Relaxed structures: Fddd RuAl2(001) on C2/c Y2SiO5(11-1)

4 cells of RuAl2(001) on 1 of Y2SiO5(11-1), with [010] along [1-10]; the film is strained by +1.7% and −0.4% in the plane and −0.1% along its normal. The learned potential PET-MAD placed the film on the substrate, for up to three pairs of terminations. DFT then relaxed up to 6 Å on each side of the interface, with the rest of the substrate held and the rest of the film rigid, and the same atoms of each slab alone.

The interface (88 Al, 80 O, 44 Ru, 16 Si and 32 Y atoms), relaxed in r2SCAN+rVV10:
260
Lattice="7.9476 0 0 -0.1044 9.5448 0 0 0 60.48" pbc="T T F"
O 3.548 8.671 7.34
O 0.922 3.661 7.512
Y 4.084 6.621 7.66
O 2.619 1.518 8.115
O 5.452 4.922 8.133
Y 1.409 8.827 8.204
O 0.156 1.09 8.439
Si 1.235 2.329 8.361
O 2.191 6.558 8.543
Y 4.394 0.55 8.917
Y 0.463 5.214 8.974
O 7.532 7.509 8.974
O 5.329 2.5 9.483
Si 5.303 4.134 9.537
O 4.872 7.447 9.489
O 1.173 2.959 9.905
Si 6.354 7.928 10.025
O 2.545 8.983 10.037
O 6.093 9.52 10.249
O 6.704 4.426 10.393
O 3.997 4.655 10.38
Y 7.222 1.972 10.8
Y 3.17 6.748 10.897
O 1.357 5.557 11.058
Si 2.288 0.057 11.522
O 6.557 7.28 11.501
Y 2.388 3.555 11.64
O 0.717 0.311 11.689
O 3.171 1.407 11.688
Y 7.481 5.396 12.308
O 2.825 8.429 12.448
O 0.404 3.325 12.572
O 6.283 1.477 12.808
O 3.729 5.921 12.971
Y 7.011 8.903 13.05
Y 4.277 1.236 13.685
O 3.505 3.375 13.655
O 5.938 4.474 13.659
O 0.182 7.056 13.765
Si 4.364 4.738 13.898
O 5.174 8.804 14.262
Y 7.342 2.803 14.453
Y 3.345 7.6 14.509
O 2.602 0.195 14.816
O 7.853 0.328 14.978
O 0.321 4.816 15.166
Si 0.208 6.441 15.273
O 4.047 5.287 15.414
O 5.449 1.877 15.532
Si 1.341 0.723 15.674
O 1.228 2.347 15.781
O 1.644 6.836 15.969
O 6.895 6.968 16.13
Y 6.048 9.109 16.437
Y 2.155 4.36 16.493
O 4.218 7.904 16.685
Si 5.132 2.426 17.049
O 1.367 0.107 17.181
O 3.558 2.689 17.288
O 5.992 3.788 17.292
Y 5.219 5.928 17.262
Y 2.381 7.805 17.896
O 5.768 1.242 17.976
O 3.214 5.686 18.139
O 1.163 3.862 18.399
Y 1.995 1.744 18.641
O 6.556 8.306 18.562
O 6.333 5.761 19.246
O 0.818 6.859 19.25
Y 7.105 3.621 19.276
O 3.01 9.441 19.356
Si 7.192 7.123 19.488
O 0.159 1.645 19.852
Y 2.222 5.189 20.044
Y 6.276 0.44 20.1
O 5.43 2.58 20.407
O 2.732 2.713 20.569
O 3.148 7.202 20.757
Si 3.036 8.826 20.864
O 6.875 7.672 21.005
O 0.329 4.262 21.123
Si 4.168 3.108 21.265
O 4.056 4.732 21.372
O 4.472 9.221 21.56
O 1.775 9.353 21.721
Y 1.032 1.949 22.028
Y 4.982 6.745 22.084
O 7.15 0.744 22.276
Si 0.012 4.811 22.64
O 4.194 2.493 22.772
O 6.386 5.075 22.879
O 0.871 6.173 22.883
Y 0.099 8.313 22.853
Y 5.313 0.645 23.487
O 0.648 3.628 23.567
O 6.041 8.072 23.73
O 3.905 6.259 23.946
O 1.558 1.125 24.115
Y 4.779 4.16 24.171
O 3.64 9.189 24.792
O 1.159 8.161 24.901
O 5.693 2.267 25.01
Y 1.972 6.03 24.955
Si 2.089 9.497 25.054
O 3.022 4.069 25.512
Y 5.101 7.539 25.626
Y 1.257 2.782 25.695
O 5.6 5.236 25.922
O 0.367 4.877 26.253
O 5.978 9.533 26.322
O 1.903 0.559 26.548
Si 5.919 1.601 26.475
O 3.255 6.726 26.735
Si 6.921 5.451 26.884
O 7.432 2.007 26.953
O 6.972 7.074 27
O 4.754 2.065 27.508
Y -0.026 9.043 27.543
Y 3.986 4.265 27.587
O 2.139 3.03 27.94
O 6.452 4.611 28.186
Si 3.081 7.224 28.298
O 1.711 8.046 28.488
Y 2.993 0.934 28.563
O 4.268 8.302 28.699
Y 0.092 3.139 28.781
O 3.29 5.807 29.079
O 0.685 0.916 29.158
Al 4.748 8.314 30.535
Al 0.845 0.991 30.987
Al 4.84 3.329 31.242
Ru 3.386 5.815 31.237
Al 6.07 1.065 31.278
Al 0.767 5.743 31.314
Al 6.015 5.885 31.297
Ru 7.313 8.159 31.345
Al 2.107 8.26 31.334
Ru 3.473 1.064 31.397
Al 2.114 3.4 31.369
Ru 7.441 3.446 31.465
Al 4.054 9.28 33.388
Al 0.174 2.165 33.454
Ru 5.473 2.235 33.531
Ru 1.48 4.634 33.533
Al 4.079 4.597 33.457
Al 6.787 4.616 33.544
Al 0.036 7.001 33.493
Al 2.771 6.961 33.506
Ru 5.373 6.973 33.518
Ru 1.396 9.373 33.493
Al 6.745 9.377 33.482
Al 2.904 2.186 33.554
Al 2.096 1.014 35.7
Al 4.823 0.995 35.655
Ru 7.454 1.025 35.683
Al 0.838 3.4 35.678
Ru 3.452 3.418 35.696
Al 6.053 3.398 35.708
Al 2.061 5.799 35.712
Al 4.785 5.787 35.678
Ru 7.399 5.806 35.696
Al 0.792 8.178 35.68
Ru 3.397 8.183 35.681
Al 6.004 8.18 35.686
Ru 1.48 2.217 37.872
Al 4.089 2.22 37.868
Al 6.82 2.21 37.871
Al 0.089 4.606 37.868
Al 2.82 4.596 37.871
Ru 5.428 4.603 37.872
Ru 1.428 6.989 37.872
Al 4.037 6.992 37.868
Al 6.768 6.982 37.871
Al 0.037 9.378 37.868
Al 2.768 9.368 37.871
Ru 5.375 9.376 37.872
Al 0.872 1.019 40.062
Ru 3.482 1.022 40.062
Al 6.089 1.026 40.065
Al 2.089 3.413 40.065
Al 4.82 3.405 40.062
Ru 7.43 3.409 40.062
Al 0.82 5.791 40.062
Ru 3.43 5.795 40.062
Al 6.037 5.799 40.065
Al 2.037 8.185 40.065
Al 4.767 8.177 40.062
Ru 7.378 8.181 40.062
Al 0.116 2.22 42.248
Al 4.063 4.606 42.248
Al 0.063 6.992 42.248
Al 4.011 9.378 42.248
Al 2.846 2.21 42.251
Ru 5.454 2.217 42.252
Ru 1.454 4.603 42.252
Al 6.794 4.596 42.251
Al 2.794 6.982 42.251
Ru 5.402 6.989 42.252
Ru 1.402 9.376 42.252
Al 6.742 9.368 42.251
Al 2.115 1.026 44.444
Al 4.846 1.019 44.441
Ru 7.456 1.022 44.441
Al 0.846 3.405 44.441
Ru 3.456 3.409 44.441
Al 6.063 3.413 44.444
Al 2.063 5.799 44.444
Al 4.794 5.791 44.441
Ru 7.404 5.795 44.441
Al 0.794 8.177 44.441
Ru 3.404 8.181 44.441
Al 6.01 8.185 44.444
Ru 1.48 2.217 46.632
Al 4.089 2.22 46.628
Al 6.82 2.21 46.631
Al 0.089 4.606 46.628
Al 2.82 4.596 46.631
Ru 5.428 4.603 46.632
Ru 1.428 6.989 46.632
Al 4.037 6.992 46.628
Al 6.768 6.982 46.631
Al 0.037 9.378 46.628
Al 2.768 9.368 46.631
Ru 5.375 9.376 46.632
Al 0.871 1.023 48.816
Ru 3.481 1.024 48.786
Al 6.088 1.022 48.818
Al 2.088 3.408 48.818
Al 4.819 3.409 48.816
Ru 7.428 3.41 48.786
Al 0.819 5.796 48.816
Ru 3.428 5.796 48.786
Al 6.036 5.795 48.818
Al 2.036 8.181 48.818
Al 4.767 8.182 48.816
Ru 7.376 8.182 48.786
Ru 5.453 2.215 50.938
Ru 1.454 4.601 50.938
Ru 5.401 6.987 50.938
Ru 1.401 9.374 50.938
Al 0.116 2.23 51.009
Al 2.841 2.2 51.012
Al 4.064 4.616 51.009
Al 6.788 4.586 51.012
Al 0.064 7.002 51.009
Al 2.788 6.972 51.012
Al 4.011 9.389 51.009
Al 6.736 9.358 51.012
Ru 7.457 1.022 53.072
Ru 3.457 3.408 53.072
Ru 7.404 5.794 53.072
Ru 3.404 8.181 53.072
Al 2.132 0.99 53.269
Al 4.83 1.056 53.266
Al 0.83 3.442 53.266
Al 6.08 3.376 53.269
Al 2.08 5.762 53.269
Al 4.778 5.828 53.266
Al 6.028 8.148 53.269
Al 0.778 8.214 53.266

The strained slab of Fddd RuAl2(001) alone (88 Al and 44 Ru atoms), relaxed in r2SCAN+rVV10:
132
Lattice="7.9476 0 0 -0.1044 9.5448 0 0 0 35.84" pbc="T T F"
Al 0.827 0.935 6.923
Al 6.076 1.023 6.923
Al 4.775 3.322 6.923
Al 2.076 3.409 6.923
Al 0.775 5.708 6.923
Al 6.024 5.796 6.923
Al 4.723 8.094 6.922
Al 2.024 8.182 6.923
Ru 3.452 0.98 7.042
Ru 7.4 3.366 7.042
Ru 3.4 5.752 7.042
Ru 7.348 8.138 7.042
Al 0.089 2.169 9.155
Al 2.816 2.177 9.156
Ru 5.427 2.174 9.18
Ru 1.427 4.56 9.18
Al 4.037 4.555 9.155
Al 6.764 4.564 9.156
Al 0.037 6.941 9.155
Al 2.764 6.95 9.156
Ru 5.374 6.946 9.18
Ru 1.375 9.332 9.18
Al 3.985 9.328 9.155
Al 6.712 9.336 9.156
Al 2.087 0.983 11.358
Al 4.819 0.976 11.356
Ru 7.427 0.981 11.353
Al 0.819 3.363 11.356
Ru 3.427 3.367 11.353
Al 6.035 3.369 11.358
Al 4.767 5.749 11.356
Al 2.035 5.755 11.358
Ru 7.375 5.753 11.353
Al 0.767 8.135 11.356
Ru 3.375 8.139 11.353
Al 5.983 8.142 11.358
Ru 1.454 2.175 13.539
Al 4.063 2.178 13.534
Al 6.794 2.168 13.537
Al 0.064 4.564 13.534
Al 2.794 4.554 13.537
Ru 5.402 4.561 13.539
Ru 1.402 6.948 13.539
Al 6.742 6.941 13.537
Al 4.011 6.95 13.534
Al 0.011 9.336 13.534
Al 2.742 9.327 13.537
Ru 5.349 9.334 13.539
Al 0.846 0.977 15.728
Ru 3.456 0.981 15.728
Al 6.063 0.985 15.731
Al 2.063 3.371 15.731
Al 4.794 3.363 15.728
Ru 7.404 3.367 15.728
Al 0.794 5.749 15.728
Ru 3.404 5.753 15.728
Al 6.011 5.757 15.731
Al 2.011 8.143 15.731
Al 4.742 8.136 15.728
Ru 7.352 8.139 15.728
Al 0.09 2.178 17.914
Al 2.82 2.168 17.917
Ru 5.428 2.175 17.919
Ru 1.428 4.561 17.919
Al 4.037 4.564 17.914
Al 6.768 4.554 17.917
Al 2.768 6.941 17.917
Ru 5.375 6.948 17.919
Al 0.037 6.95 17.914
Ru 1.376 9.334 17.919
Al 3.985 9.336 17.914
Al 6.716 9.327 17.917
Al 2.089 0.985 20.111
Al 4.82 0.977 20.108
Ru 7.43 0.981 20.108
Al 0.82 3.363 20.108
Ru 3.43 3.367 20.108
Al 6.037 3.371 20.111
Al 4.768 5.749 20.108
Al 2.037 5.757 20.111
Ru 7.378 5.753 20.108
Al 0.768 8.136 20.108
Ru 3.378 8.139 20.108
Al 5.984 8.143 20.111
Ru 1.454 2.175 22.299
Al 4.063 2.178 22.294
Al 6.794 2.168 22.297
Al 0.064 4.564 22.294
Al 2.794 4.554 22.297
Ru 5.402 4.561 22.299
Ru 1.402 6.948 22.299
Al 6.742 6.941 22.297
Al 4.011 6.95 22.294
Al 0.011 9.336 22.294
Al 2.742 9.327 22.297
Ru 5.349 9.334 22.299
Al 0.845 0.981 24.482
Ru 3.455 0.982 24.453
Al 6.062 0.98 24.484
Al 2.062 3.367 24.484
Al 4.793 3.368 24.482
Ru 7.402 3.368 24.453
Al 0.793 5.754 24.482
Ru 3.402 5.754 24.453
Al 6.01 5.753 24.484
Al 2.01 8.139 24.484
Al 4.741 8.14 24.482
Ru 7.35 8.141 24.453
Ru 5.427 2.173 26.605
Ru 1.427 4.559 26.605
Ru 5.375 6.946 26.605
Ru 1.375 9.332 26.605
Al 0.09 2.188 26.676
Al 2.814 2.158 26.679
Al 6.762 4.544 26.679
Al 4.038 4.574 26.676
Al 2.762 6.93 26.679
Al 0.038 6.961 26.676
Al 3.985 9.347 26.676
Al 6.71 9.317 26.679
Ru 7.431 0.98 28.738
Ru 3.431 3.366 28.738
Ru 7.378 5.753 28.738
Ru 3.378 8.139 28.738
Al 2.106 0.948 28.935
Al 4.804 1.014 28.933
Al 6.054 3.334 28.935
Al 0.804 3.4 28.933
Al 2.054 5.72 28.935
Al 4.752 5.786 28.933
Al 6.002 8.107 28.935
Al 0.752 8.172 28.933
